Relaxed structures: P63/mmc Mg(0001) on Pm-3n V3Sn(111)

16 cells of Mg(0001) on 3 of V3Sn(111), with [2-1-10] along [1-21]; the film is strained by −4.0% and −4.0% in the plane and +1.8% along its normal. The learned potential PET-MAD placed the film on the substrate, for up to three pairs of terminations. DFT then relaxed up to 6 Å on each side of the interface, with the rest of the substrate held and the rest of the film rigid, and the same atoms of each slab alone.

The interface (Mg80Sn27V81), relaxed in r2SCAN+rVV10:
188
Lattice="0 12.0701 0 -10.453 -6.0351 0 0 0 38.4" pbc="T T F"
Sn -6.982 0.002 6.78
Sn -0.013 0.002 6.78
Sn -3.497 6.037 6.78
V -8.61 -4.056 7.801
V -6.171 -2.601 7.802
V -9.622 0.601 7.806
V -2.654 0.601 7.806
V -5.126 1.979 7.801
V -9.655 3.434 7.802
V -2.687 3.434 7.802
V -6.138 6.636 7.806
V -1.642 8.014 7.801
Sn -6.971 4.019 8.178
Sn -0.002 4.019 8.178
Sn -3.486 10.054 8.178
V -7.756 -1.581 8.963
V -5.212 0.113 8.961
V -7.947 1.47 8.969
V -0.979 1.47 8.969
V -4.271 4.454 8.963
V -8.696 6.148 8.961
V -1.728 6.148 8.961
V -4.463 7.505 8.969
V -0.787 10.489 8.963
Sn -6.972 -4.023 9.945
Sn -3.488 2.012 9.945
Sn -0.003 8.047 9.945
V -9.63 -3.506 10.398
V -5.194 -1.982 10.395
V -9.574 -0.548 10.393
V -2.605 -0.548 10.393
V -6.145 2.529 10.398
V -8.679 4.053 10.395
V -1.71 4.053 10.395
V -6.089 5.487 10.393
V -2.661 8.564 10.398
Sn -6.969 -0.002 11.114
Sn -3.484 6.034 11.114
Sn 0 12.069 11.114
V -7.876 -2.464 11.909
V -4.38 0.447 11.908
V -8.651 2.018 11.906
V -1.682 2.019 11.906
V -4.391 3.571 11.909
V -7.864 6.482 11.908
V -0.896 6.482 11.908
V -5.167 8.053 11.906
V -0.907 9.606 11.909
Sn -3.484 -2.012 12.546
Sn -6.969 4.023 12.546
Sn 0 4.023 12.546
V -9.582 -4.526 13.257
V -6.098 -1.509 13.257
V -8.711 0 13.257
V -1.742 0 13.257
V -6.098 1.509 13.257
V -9.582 4.526 13.257
V -2.613 4.526 13.257
V -5.226 6.035 13.257
V -2.613 7.544 13.257
Sn -6.951 -4.008 13.975
Sn -3.497 2.015 13.983
Sn 0 8.027 13.978
V -8.655 -2.016 14.638
V -4.379 -0.463 14.65
V -7.869 2.46 14.645
V -0.909 2.456 14.63
V -5.182 4.035 14.643
V -7.872 5.613 14.614
V -1.664 10.049 14.624
V -0.895 5.552 14.669
V -4.362 8.523 14.661
Sn -6.973 -0.01 15.378
Sn -10.45 6.03 15.427
Sn -3.487 6.04 15.385
V -8.656 -4.076 16.145
V -6.073 -2.483 16.117
V -9.573 0.483 16.131
V -2.591 0.562 16.145
V -5.269 2.007 16.123
V -2.635 3.55 16.117
V -6.056 6.568 16.111
V -1.737 8.009 16.13
V -9.651 3.492 16.157
Sn -10.44 -2.079 16.62
Sn -7.019 4.085 16.582
Sn -3.414 10.081 16.618
V -1.69 5.878 17.435
V -7.943 -1.451 17.543
V -5.218 -0.11 17.518
V -7.755 1.605 17.455
V -4.505 4.591 17.505
V -4.21 7.634 17.527
V -0.833 1.513 17.616
V -8.692 6.021 17.61
V -0.872 10.582 17.636
Sn -3.552 2.092 18.279
Sn -0.044 7.927 18.326
Sn -6.839 8.078 18.272
V -9.452 -3.384 18.715
V -2.778 -0.497 18.738
V -8.588 3.879 18.73
V -4.926 -2.021 18.809
V -6.193 2.821 18.763
V -6.325 5.397 18.837
V -9.874 -0.791 18.898
V -1.43 3.76 18.899
V -2.618 8.886 18.895
Mg -3.37 5.987 19.566
Mg -10.451 -6.012 19.963
Mg -5.134 0.397 20.348
Mg -7.996 1.311 20.278
Mg -7.541 -1.743 20.413
Mg -5 8.055 20.78
Mg -4.653 3.681 20.882
Mg -7.857 7.15 20.937
Mg -2.358 1.524 21.035
Mg -10.44 3.269 20.952
Mg -10.144 -3.012 21.323
Mg -2.964 -1.56 21.282
Mg -7.52 4.184 21.279
Mg -10.097 0.026 21.606
Mg -2.061 4.528 21.623
Mg -2.23 7.626 21.581
Mg -5.805 -1.632 22.871
Mg -5.956 1.592 22.975
Mg -5.957 7.424 23.721
Mg -0.789 10.493 23.735
Mg -8.412 -3.093 23.794
Mg -0.699 1.436 23.779
Mg -8.586 2.875 23.786
Mg -3.33 2.953 23.843
Mg -8.598 5.918 23.77
Mg -3.353 5.97 23.844
Mg -8.263 -0.113 23.918
Mg -3.43 -0.004 23.859
Mg -5.957 4.438 23.912
Mg -0.67 7.462 24.019
Mg -3.404 9.01 23.981
Mg -0.554 4.442 24.054
Mg -10.281 -3.099 26.505
Mg -7.668 -1.59 26.505
Mg -10.281 -0.081 26.505
Mg -5.054 -0.081 26.505
Mg -7.668 1.428 26.505
Mg -2.441 1.428 26.505
Mg -10.281 2.936 26.505
Mg -5.054 2.937 26.505
Mg -7.668 4.445 26.505
Mg -2.441 4.445 26.505
Mg -10.281 5.954 26.505
Mg -5.054 5.954 26.505
Mg -7.668 7.463 26.505
Mg -2.441 7.463 26.505
Mg -5.054 8.972 26.505
Mg -2.441 10.48 26.505
Mg -8.537 -3.1 29.141
Mg -5.924 -1.591 29.141
Mg -8.537 -0.083 29.141
Mg -3.311 -0.083 29.141
Mg -5.924 1.426 29.141
Mg -0.697 1.426 29.141
Mg -8.537 2.935 29.141
Mg -3.311 2.935 29.141
Mg -5.924 4.444 29.141
Mg -0.697 4.444 29.141
Mg -8.537 5.952 29.141
Mg -3.311 5.952 29.141
Mg -5.924 7.461 29.141
Mg -0.697 7.461 29.141
Mg -3.311 8.97 29.141
Mg -0.697 10.479 29.141
Mg -10.28 -3.099 31.801
Mg -7.666 -1.591 31.801
Mg -10.28 -0.082 31.801
Mg -5.053 -0.082 31.801
Mg -7.666 1.427 31.801
Mg -2.44 1.427 31.801
Mg -10.28 2.936 31.801
Mg -5.053 2.936 31.801
Mg -7.666 4.444 31.801
Mg -2.44 4.444 31.801
Mg -10.28 5.953 31.801
Mg -5.053 5.953 31.801
Mg -7.666 7.462 31.801
Mg -2.44 7.462 31.801
Mg -5.053 8.971 31.801
Mg -2.44 10.479 31.801

The strained slab of P63/mmc Mg(0001) alone (Mg80), relaxed in r2SCAN+rVV10:
80
Lattice="0 12.0701 0 -10.453 -6.0351 0 0 0 24" pbc="T T F"
Mg -10.272 -3.105 6.657
Mg -7.659 -1.596 6.654
Mg -10.272 -0.088 6.654
Mg -5.046 -0.088 6.655
Mg -7.659 1.421 6.655
Mg -2.432 1.421 6.655
Mg -10.272 2.93 6.654
Mg -5.046 2.93 6.655
Mg -7.659 4.439 6.655
Mg -2.433 4.439 6.654
Mg -10.273 5.947 6.666
Mg -5.046 5.947 6.656
Mg -7.659 7.456 6.654
Mg -2.433 7.456 6.655
Mg -5.046 8.964 6.656
Mg -2.433 10.473 6.654
Mg -8.535 -3.114 9.333
Mg -5.922 -1.605 9.334
Mg -8.535 -0.097 9.334
Mg -3.308 -0.096 9.333
Mg -5.922 1.412 9.334
Mg -0.696 1.413 9.337
Mg -8.535 2.921 9.334
Mg -3.309 2.921 9.334
Mg -5.922 4.429 9.335
Mg -0.696 4.43 9.334
Mg -8.534 5.939 9.335
Mg -3.309 5.939 9.334
Mg -5.922 7.448 9.334
Mg -0.695 7.448 9.333
Mg -3.308 8.956 9.334
Mg -0.695 10.465 9.335
Mg -10.277 -3.111 11.998
Mg -7.663 -1.603 11.998
Mg -10.277 -0.094 11.998
Mg -5.05 -0.094 11.998
Mg -7.663 1.415 11.998
Mg -2.437 1.415 11.998
Mg -10.277 2.924 11.998
Mg -5.05 2.924 11.998
Mg -7.663 4.432 11.998
Mg -2.437 4.432 11.998
Mg -10.277 5.941 11.998
Mg -5.05 5.941 11.998
Mg -7.663 7.45 11.998
Mg -2.437 7.45 11.998
Mg -5.05 8.959 11.998
Mg -2.437 10.467 11.998
Mg -8.533 -3.113 14.634
Mg -5.919 -1.604 14.634
Mg -8.533 -0.095 14.634
Mg -3.306 -0.095 14.634
Mg -5.919 1.413 14.634
Mg -0.693 1.413 14.634
Mg -8.533 2.922 14.634
Mg -3.306 2.922 14.634
Mg -5.919 4.431 14.634
Mg -0.693 4.431 14.634
Mg -8.533 5.94 14.634
Mg -3.306 5.94 14.634
Mg -5.919 7.449 14.634
Mg -0.693 7.449 14.634
Mg -3.306 8.957 14.634
Mg -0.693 10.466 14.634
Mg -10.275 -3.112 17.295
Mg -7.662 -1.604 17.295
Mg -10.275 -0.095 17.295
Mg -5.049 -0.095 17.295
Mg -7.662 1.414 17.295
Mg -2.435 1.414 17.295
Mg -10.275 2.923 17.295
Mg -5.049 2.923 17.295
Mg -7.662 4.432 17.295
Mg -2.435 4.432 17.295
Mg -10.275 5.94 17.295
Mg -5.049 5.94 17.295
Mg -7.662 7.449 17.295
Mg -2.435 7.449 17.295
Mg -5.049 8.958 17.295
Mg -2.435 10.467 17.295

The interface (Mg80Sn27V81), relaxed in r2SCAN+rVV10:
188
Lattice="0 12.0701 0 -10.453 -6.0351 0 0 0 38.4" pbc="T T F"
V -8.618 -4.16 7.107
V -6.26 -2.552 7.105
V -9.528 0.647 7.109
V -2.56 0.647 7.109
V -5.133 1.875 7.107
V -9.744 3.483 7.105
V -2.776 3.483 7.105
V -6.044 6.682 7.109
V -1.649 7.91 7.107
Sn -6.972 4.02 7.275
Sn -0.003 4.02 7.275
Sn -3.488 10.055 7.275
V -7.726 -1.618 8.166
V -5.2 0.157 8.162
V -7.987 1.46 8.172
V -1.018 1.46 8.172
V -4.242 4.417 8.166
V -8.684 6.192 8.162
V -1.716 6.192 8.162
V -4.502 7.495 8.172
V -0.757 10.452 8.166
Sn -3.487 2.009 9.233
Sn -6.971 8.044 9.233
Sn -0.003 8.044 9.233
V -9.67 -3.502 9.571
V -5.17 -1.954 9.566
V -9.557 -0.584 9.565
V -2.588 -0.584 9.565
V -6.186 2.533 9.571
V -8.655 4.081 9.566
V -1.686 4.081 9.566
V -6.073 5.451 9.565
V -2.702 8.568 9.571
Sn -6.968 -0.004 10.325
Sn -3.484 6.031 10.325
Sn 0 12.066 10.325
V -7.888 -2.456 11.143
V -4.384 0.431 11.145
V -8.635 2.022 11.141
V -1.666 2.022 11.141
V -4.404 3.579 11.143
V -7.868 6.466 11.145
V -0.9 6.466 11.145
V -5.151 8.057 11.141
V -0.919 9.615 11.143
Sn -3.484 -2.012 11.756
Sn -6.969 4.023 11.756
Sn 0 4.023 11.756
V -9.582 -4.526 12.467
V -6.098 -1.509 12.467
V -8.711 0 12.467
V -1.742 0 12.467
V -6.098 1.509 12.467
V -9.582 4.526 12.467
V -2.613 4.526 12.467
V -5.226 6.035 12.467
V -2.613 7.544 12.467
Sn -6.969 -4.023 13.178
Sn -3.484 2.012 13.178
Sn 0 8.047 13.178
V -7.868 2.45 13.849
V -0.912 5.59 13.845
V -1.672 10.063 13.846
V -8.668 -2.021 13.876
V -4.378 -0.455 13.855
V -0.901 2.469 13.861
V -5.17 4.019 13.857
V -7.855 5.572 13.877
V -4.383 8.518 13.876
Sn -10.447 -6.026 14.607
Sn -6.961 -0.015 14.609
Sn -3.499 6.036 14.606
V -9.56 0.515 15.318
V -2.585 0.542 15.325
V -5.208 1.967 15.325
V -9.602 3.529 15.32
V -2.658 3.523 15.325
V -1.741 8.024 15.318
V -8.706 -4.002 15.355
V -6.078 -2.535 15.357
V -6.123 6.529 15.354
Sn -3.434 -1.971 15.84
Sn -6.96 3.958 15.841
Sn -0.056 4.051 15.843
V -7.963 -1.555 16.636
V -8.608 5.942 16.632
V -4.331 7.675 16.636
V -5.175 -0.11 16.709
V -0.794 1.609 16.7
V -4.473 4.536 16.703
V -7.775 1.521 16.771
V -1.762 5.972 16.765
V -0.914 10.603 16.77
Sn -3.48 2.011 17.462
Sn 0.001 8.044 17.492
Sn -6.974 -4.024 17.63
V -6.171 2.565 18.049
V -2.661 8.791 18.046
V -9.673 -3.169 18.113
V -4.891 -2.121 18.104
V -9.777 -0.665 18.062
V -2.619 -0.592 18.05
V -8.466 3.936 18.065
V -1.654 4.064 18.058
V -6.341 5.301 18.09
Sn -6.973 -0.257 18.744
Sn -10.23 6.157 18.741
Sn -3.698 6.158 18.738
Mg -8.624 1.864 19.945
Mg -1.054 6.526 19.95
Mg -0.811 9.713 19.944
Mg -3.514 2.02 20.329
Mg -3.597 -1.056 20.667
Mg -0.807 3.479 20.702
Mg -6.131 3.631 20.675
Mg -8.739 -4.128 20.788
Mg -6.219 -2.466 20.765
Mg -6.036 6.599 20.756
Mg -8.868 -0.975 20.87
Mg -8.702 4.888 20.89
Mg -3.405 8.157 20.861
Mg -1.076 0.471 21.137
Mg -6.06 0.68 21.155
Mg -3.397 4.903 21.156
Mg -0.025 8.066 22.61
Mg -7.888 -2.5 23.406
Mg -0.081 5.075 23.435
Mg -7.854 6.532 23.414
Mg -5.231 8.072 23.398
Mg -2.578 9.6 23.428
Mg -5.264 -1.01 23.484
Mg -7.938 0.531 23.502
Mg -2.705 0.514 23.513
Mg -0.013 2.026 23.489
Mg -5.224 2.095 23.52
Mg -7.862 3.474 23.452
Mg -2.597 3.487 23.529
Mg -5.257 5.063 23.49
Mg -2.588 6.606 23.508
Mg -0.001 11.021 23.511
Mg -8.734 -4.008 26.116
Mg -6.121 -2.499 26.116
Mg -8.734 -0.99 26.116
Mg -3.508 -0.99 26.116
Mg -6.121 0.519 26.116
Mg -0.894 0.519 26.116
Mg -8.734 2.027 26.116
Mg -3.508 2.027 26.116
Mg -6.121 3.536 26.116
Mg -0.894 3.536 26.116
Mg -8.734 5.045 26.116
Mg -3.508 5.045 26.116
Mg -6.121 6.554 26.116
Mg -0.894 6.554 26.116
Mg -3.508 8.062 26.116
Mg -0.894 9.571 26.116
Mg -7.861 -2.498 28.752
Mg -5.248 -0.989 28.752
Mg -7.861 0.519 28.752
Mg -2.635 0.52 28.752
Mg -5.248 2.028 28.752
Mg -0.021 2.028 28.752
Mg -7.861 3.537 28.752
Mg -2.635 3.537 28.752
Mg -5.248 5.046 28.752
Mg -0.021 5.046 28.752
Mg -7.861 6.554 28.752
Mg -2.635 6.555 28.752
Mg -5.248 8.063 28.752
Mg -0.021 8.063 28.752
Mg -2.635 9.572 28.752
Mg -0.021 11.081 28.752
Mg -8.733 -4.007 31.413
Mg -6.119 -2.498 31.413
Mg -8.733 -0.989 31.413
Mg -3.506 -0.989 31.413
Mg -6.119 0.519 31.413
Mg -0.893 0.519 31.413
Mg -8.733 2.028 31.413
Mg -3.506 2.028 31.413
Mg -6.119 3.537 31.413
Mg -0.893 3.537 31.413
Mg -8.733 5.046 31.413
Mg -3.506 5.046 31.413
Mg -6.119 6.555 31.413
Mg -0.893 6.555 31.413
Mg -3.506 8.063 31.413
Mg -0.893 9.572 31.413
